Relaxed structures: Hf2IrAl3

One point defect at a time was put into Hf2IrAl3: Hf vacancy; Al-on-Hf antisite. The perfect cell has 24 atoms. Its lattice was held, and the atoms relaxed.

Hf2IrAl3 (R-3m), relaxed in PBEsol (our DFT code):
{"group": "R-3m", "cell": {"a": 5.205, "c": 12.589}, "sites": [["Al", "9d", 0, 0.5, 0.5], ["Hf", "6c", 0, 0, 0.3712], ["Ir", "3a", 0, 0, 0]]}

Hf2IrAl3 (R-3m), relaxed in LDA (VASP):
{"group": "R-3m", "cell": {"a": 5.168, "c": 12.515}, "sites": [["Al", "9d", 0, 0.5, 0.5], ["Hf", "6c", 0, 0, 0.371], ["Ir", "3a", 0, 0, 0]]}

A neutral Hf vacancy in Hf2IrAl3 (R-3m), 24-atom cell, relaxed in r2SCAN (our DFT code):
{"group": "R3m", "cell": {"a": 10.449, "c": 12.637}, "sites": [["Al", "9b", 0.0845, 0.169, 0.1659], ["Al", "9b", 0.1646, 0.0823, 0.8355], ["Al", "18c", 0.0022, 0.2544, 0.4987], ["Hf", "3a", 0, 0, 0.6294], ["Hf", "9b", 0.1688, 0.3377, 0.7058], ["Hf", "9b", 0.1738, 0.3475, 0.9623], ["Ir", "3a", 0, 0, 0.0014], ["Ir", "9b", 0.1709, 0.3418, 0.3324]]}

A neutral Hf vacancy in Hf2IrAl3 (R-3m), 24-atom cell, relaxed in PBEsol (our DFT code):
{"group": "R3m", "cell": {"a": 10.41, "c": 12.589}, "sites": [["Al", "9b", 0.0844, 0.1688, 0.1665], ["Al", "9b", 0.1646, 0.0823, 0.8354], ["Al", "18c", 0.002, 0.2539, 0.4984], ["Hf", "3a", 0, 0, 0.6299], ["Hf", "9b", 0.169, 0.3379, 0.7054], ["Hf", "9b", 0.1733, 0.3465, 0.9625], ["Ir", "3a", 0, 0, 0.0016], ["Ir", "9b", 0.1708, 0.3416, 0.3324]]}

A neutral Hf vacancy in Hf2IrAl3 (R-3m), 24-atom cell, relaxed in LDA (VASP):
{"group": "R3m", "cell": {"a": 10.336, "c": 12.515}, "sites": [["Al", "9b", 0.0844, 0.1688, 0.1666], ["Al", "9b", 0.1647, 0.0823, 0.8355], ["Al", "18c", 0.0019, 0.2537, 0.4983], ["Hf", "3a", 0, 0, 0.6304], ["Hf", "9b", 0.169, 0.3381, 0.7052], ["Hf", "9b", 0.173, 0.346, 0.9625], ["Ir", "3a", 0, 0, 0.0017], ["Ir", "9b", 0.1708, 0.3416, 0.3324]]}

A neutral Al-on-Hf antisite in Hf2IrAl3 (R-3m), 24-atom cell, relaxed in r2SCAN (our DFT code):
{"group": "R3m", "cell": {"a": 10.449, "c": 12.637}, "sites": [["Al", "3a", 0, 0, 0.3783], ["Al", "9b", 0.0845, 0.1689, 0.1594], ["Al", "9b", 0.1659, 0.083, 0.8301], ["Al", "18c", 0.0004, 0.2523, 0.5042], ["Hf", "3a", 0, 0, 0.6279], ["Hf", "9b", 0.1679, 0.3359, 0.7058], ["Hf", "9b", 0.1727, 0.3455, 0.9607], ["Ir", "3a", 0, 0, 0.9987], ["Ir", "9b", 0.0185, 0.5093, 0.0005]]}

A neutral Al-on-Hf antisite in Hf2IrAl3 (R-3m), 24-atom cell, relaxed in PBEsol (our DFT code):
{"group": "R3m", "cell": {"a": 10.41, "c": 12.589}, "sites": [["Al", "3a", 0, 0, 0.3774], ["Al", "9b", 0.0844, 0.1689, 0.1592], ["Al", "9b", 0.1659, 0.083, 0.8299], ["Al", "18c", 0.0004, 0.2525, 0.5046], ["Hf", "3a", 0, 0, 0.628], ["Hf", "9b", 0.168, 0.3361, 0.7056], ["Hf", "9b", 0.1725, 0.3451, 0.9609], ["Ir", "3a", 0, 0, 0.9983], ["Ir", "9b", 0.0186, 0.5093, 0.0007]]}

A neutral Al-on-Hf antisite in Hf2IrAl3 (R-3m), 24-atom cell, relaxed in LDA (VASP):
{"group": "R3m", "cell": {"a": 10.336, "c": 12.515}, "sites": [["Al", "3a", 0, 0, 0.3772], ["Al", "9b", 0.0845, 0.169, 0.159], ["Al", "9b", 0.1659, 0.083, 0.8297], ["Al", "18c", 0.0004, 0.2525, 0.5047], ["Hf", "3a", 0, 0, 0.6283], ["Hf", "9b", 0.168, 0.3361, 0.7055], ["Hf", "9b", 0.1725, 0.3449, 0.961], ["Ir", "3a", 0, 0, 0.9981], ["Ir", "9b", 0.0189, 0.5094, 0.0008]]}
